Relaxed surfaces of Mg3GeN (Pm-3m)

Miller indices refer to the conventional cell with roughly a = 4.2 Å. A slab's termination, or an adsorbate's site, needn't be the most stable one. Unless it was free, the lattice is the bulk crystal's, which may come from another functional.

A (310) slab (16 Ge, 48 Mg and 16 N atoms, net moment 0.8 μB), relaxed in r2SCAN:
80
Lattice="8.4759 0 0 0 13.4016 0 0 0 25.0413" pbc="T T F"
Ge 8.433 11.411 6.699
Mg 4.415 7.492 7.078
N 5.672 6.232 7.843
Mg 6.671 4.559 7.945
Mg 6.108 11.152 7.945
Mg 2.011 4.548 8.038
Mg 2.27 11.235 7.961
Ge 8.464 9.517 8.109
N 2.14 2.582 8.54
N 6.396 2.618 8.522
Ge 4.116 9.532 8.514
Mg 0.036 2.539 8.676
Mg 4.263 2.781 8.66
Ge 4.227 5.623 9.081
Mg 6.76 7.433 9.074
Mg 1.946 7.49 9.159
Mg 2.194 0.735 9.404
Mg 6.304 0.737 9.38
Ge 0.114 5.358 9.745
Mg 8.463 12.019 9.818
N 2.134 12.129 9.835
N 6.306 12.096 9.796
Mg 4.225 12.122 10.191
Mg 2.033 3.244 10.614
Mg 6.467 3.283 10.574
Mg 6.282 10.074 10.638
Mg 2.188 10.104 10.661
Mg 4.244 7.93 10.946
N 6.387 8.021 11.089
Ge 0 1.329 11.221
Ge 4.254 1.411 11.172
N 2.106 8.055 11.16
Mg 0.015 8.13 11.424
Mg 6.456 6.046 11.806
Mg 2.06 6.06 11.864
Mg 1.913 12.79 11.907
Mg 6.555 12.76 11.883
Ge 8.473 10.721 12.443
Mg 0.029 4.042 12.518
N 2.155 4.013 12.533
Mg 4.267 3.999 12.523
N 6.393 4.028 12.508
Ge 4.235 10.722 12.599
Mg 6.151 8.652 13.134
Mg 2.218 1.995 13.235
Mg 6.297 1.981 13.177
Mg 2.317 8.682 13.159
Mg 4.253 13.312 13.618
Ge 4.238 6.712 13.82
Ge 0.016 6.63 13.869
N 6.344 13.387 13.881
N 2.149 0.02 13.952
Mg 0.006 0.111 14.096
Mg 6.271 4.796 14.428
Mg 6.426 11.338 14.38
Mg 2.044 11.369 14.404
Mg 2.229 4.758 14.467
Mg 8.463 9.32 14.85
N 2.068 9.347 15.245
N 6.372 9.313 15.207
Mg 4.225 9.423 15.223
Ge 4.352 2.683 15.296
Mg 6.432 7.306 15.637
Mg 2.066 7.304 15.662
Mg 6.184 0.551 15.882
Mg 2.522 0.608 15.967
Ge 8.465 2.418 15.96
Mg 0.025 5.26 16.381
Mg 4.274 5.502 16.366
N 2.158 5.423 16.519
N 6.378 5.459 16.502
Ge 8.354 11.91 16.528
Ge 4.227 11.926 16.933
Mg 6.249 3.493 17.004
Mg 2.433 3.481 17.096
Mg 6.508 10.208 17.08
Mg 1.87 10.291 17.096
N 1.434 1.809 17.198
Mg 0.177 0.549 17.963
Ge 4.195 10.032 18.342
